Relaxed structures from a DFT study of SiH2 adsorbed on Mo(110)

They can include metastable forms and reference structures, such as a clean host or a free molecule. Learned potentials proposed many of the starting structures, and made any amorphous part.

A slab (H2Mo64Si), relaxed in rev-vdW-DF2 with the first 32 atoms held:
67
Lattice="10.9074 0 0 -3.6358 10.2836 0 0 0 22.5" pbc="T T F"
Mo 0 0 6
Mo 2.727 0 6
Mo 5.454 0 6
Mo 8.181 0 6
Mo -0.909 2.571 6
Mo 1.818 2.571 6
Mo 4.545 2.571 6
Mo 7.272 2.571 6
Mo -1.818 5.142 6
Mo 0.909 5.142 6
Mo 3.636 5.142 6
Mo 6.363 5.142 6
Mo -2.727 7.713 6
Mo 0 7.713 6
Mo 2.727 7.713 6
Mo 5.454 7.713 6
Mo 0.909 1.285 8.226
Mo 3.636 1.285 8.226
Mo 6.363 1.285 8.226
Mo 9.089 1.285 8.226
Mo 0 3.856 8.226
Mo 2.727 3.856 8.226
Mo 5.454 3.856 8.226
Mo 8.181 3.856 8.226
Mo -0.909 6.427 8.226
Mo 1.818 6.427 8.226
Mo 4.545 6.427 8.226
Mo 7.272 6.427 8.226
Mo -1.818 8.998 8.226
Mo 0.909 8.998 8.226
Mo 3.636 8.998 8.226
Mo 6.363 8.998 8.226
Mo 5.481 0.022 10.426
Mo 9.077 5.109 10.426
Mo 2.739 0.007 10.467
Mo -0.904 2.565 10.459
Mo 1.814 2.571 10.46
Mo 4.541 2.576 10.47
Mo 7.273 2.57 10.458
Mo 0.905 5.146 10.467
Mo 3.624 5.15 10.475
Mo 6.356 5.144 10.47
Mo -0.009 7.719 10.463
Mo 2.722 7.715 10.467
Mo 5.452 7.716 10.46
Mo 8.179 7.699 10.467
Mo -3.625 10.276 10.473
Mo 4.552 10.282 10.459
Mo 0.906 1.304 12.619
Mo 3.62 1.3 12.603
Mo 6.353 1.28 12.586
Mo 9.082 1.291 12.593
Mo 0.018 3.84 12.615
Mo 5.471 3.844 12.608
Mo 2.711 3.882 12.602
Mo 8.182 3.867 12.586
Mo -0.927 6.356 12.585
Mo 4.515 6.434 12.602
Mo 7.253 6.437 12.603
Mo 0.971 9.04 12.584
Mo 3.657 8.987 12.615
Mo 6.343 8.995 12.618
Mo 1.796 6.443 12.673
Mo -1.867 9.034 12.704
Si -0.337 7.951 14.44
H -1.769 8.966 14.533
H -0.218 7.87 15.931

A slab (H2Mo64Si), relaxed in rev-vdW-DF2 with the first 32 atoms held:
67
Lattice="10.9074 0 0 -3.6358 10.2836 0 0 0 22.5" pbc="T T F"
Mo 0 0 6
Mo 2.727 0 6
Mo 5.454 0 6
Mo 8.181 0 6
Mo -0.909 2.571 6
Mo 1.818 2.571 6
Mo 4.545 2.571 6
Mo 7.272 2.571 6
Mo -1.818 5.142 6
Mo 0.909 5.142 6
Mo 3.636 5.142 6
Mo 6.363 5.142 6
Mo -2.727 7.713 6
Mo 0 7.713 6
Mo 2.727 7.713 6
Mo 5.454 7.713 6
Mo 0.909 1.285 8.226
Mo 3.636 1.285 8.226
Mo 6.363 1.285 8.226
Mo 9.089 1.285 8.226
Mo 0 3.856 8.226
Mo 2.727 3.856 8.226
Mo 5.454 3.856 8.226
Mo 8.181 3.856 8.226
Mo -0.909 6.427 8.226
Mo 1.818 6.427 8.226
Mo 4.545 6.427 8.226
Mo 7.272 6.427 8.226
Mo -1.818 8.998 8.226
Mo 0.909 8.998 8.226
Mo 3.636 8.998 8.226
Mo 6.363 8.998 8.226
Mo 4.54 2.563 10.433
Mo 6.38 5.165 10.437
Mo -0.928 10.257 10.429
Mo 8.167 0.007 10.469
Mo 10.901 0.003 10.465
Mo 1.816 2.568 10.472
Mo 7.264 2.575 10.47
Mo 9.995 2.57 10.458
Mo -1.809 5.139 10.467
Mo 0.92 5.132 10.468
Mo 3.642 5.136 10.47
Mo 0.005 7.708 10.465
Mo 2.726 7.709 10.457
Mo 5.447 7.72 10.467
Mo 8.177 7.708 10.466
Mo 1.816 10.28 10.472
Mo 0.894 1.295 12.605
Mo 3.612 1.253 12.604
Mo 9.064 1.291 12.607
Mo 0.005 3.847 12.612
Mo 5.485 3.899 12.626
Mo 8.214 3.851 12.6
Mo -0.909 6.432 12.599
Mo 1.832 6.405 12.607
Mo 7.282 6.441 12.588
Mo 4.527 6.458 12.599
Mo -1.814 9.004 12.593
Mo 0.924 8.989 12.605
Mo 3.626 9 12.613
Mo 6.366 8.998 12.599
Mo 6.356 1.264 12.666
Mo 2.708 3.84 12.661
Si 4.546 2.556 14.483
H 5.502 3.969 14.462
H 4.517 2.529 15.98

A slab (H2Mo64Si), relaxed in rev-vdW-DF2 with the first 32 atoms held:
67
Lattice="10.9074 0 0 -3.6358 10.2836 0 0 0 22.5" pbc="T T F"
Mo 0 0 6
Mo 2.727 0 6
Mo 5.454 0 6
Mo 8.181 0 6
Mo -0.909 2.571 6
Mo 1.818 2.571 6
Mo 4.545 2.571 6
Mo 7.272 2.571 6
Mo -1.818 5.142 6
Mo 0.909 5.142 6
Mo 3.636 5.142 6
Mo 6.363 5.142 6
Mo -2.727 7.713 6
Mo 0 7.713 6
Mo 2.727 7.713 6
Mo 5.454 7.713 6
Mo 0.909 1.285 8.226
Mo 3.636 1.285 8.226
Mo 6.363 1.285 8.226
Mo 9.089 1.285 8.226
Mo 0 3.856 8.226
Mo 2.727 3.856 8.226
Mo 5.454 3.856 8.226
Mo 8.181 3.856 8.226
Mo -0.909 6.427 8.226
Mo 1.818 6.427 8.226
Mo 4.545 6.427 8.226
Mo 7.272 6.427 8.226
Mo -1.818 8.998 8.226
Mo 0.909 8.998 8.226
Mo 3.636 8.998 8.226
Mo 6.363 8.998 8.226
Mo -0.891 2.581 10.45
Mo 2.727 0.002 10.458
Mo 8.17 0.002 10.459
Mo 10.9 0.005 10.468
Mo 1.821 2.568 10.46
Mo 4.546 2.569 10.459
Mo 7.284 2.567 10.477
Mo 0.909 5.14 10.471
Mo 3.639 5.138 10.459
Mo 6.361 5.139 10.457
Mo 9.086 5.144 10.471
Mo -0.004 7.715 10.472
Mo 2.722 7.69 10.451
Mo 5.451 7.713 10.467
Mo 8.175 7.715 10.464
Mo 1.819 10.263 10.464
Mo 0.931 1.286 12.604
Mo 3.614 1.288 12.609
Mo 9.14 1.295 12.64
Mo 0.003 3.859 12.596
Mo 2.732 3.854 12.594
Mo 5.442 3.881 12.616
Mo 8.174 3.877 12.589
Mo -0.902 6.427 12.604
Mo 1.818 6.437 12.592
Mo 4.563 6.405 12.602
Mo 7.266 6.443 12.605
Mo -1.836 9.001 12.602
Mo 0.89 9.003 12.601
Mo 3.635 8.959 12.621
Mo 6.38 8.98 12.623
Mo 6.296 1.347 12.651
Si 7.705 0.216 14.518
H 6.514 1.4 14.545
H 8.881 1.359 14.544
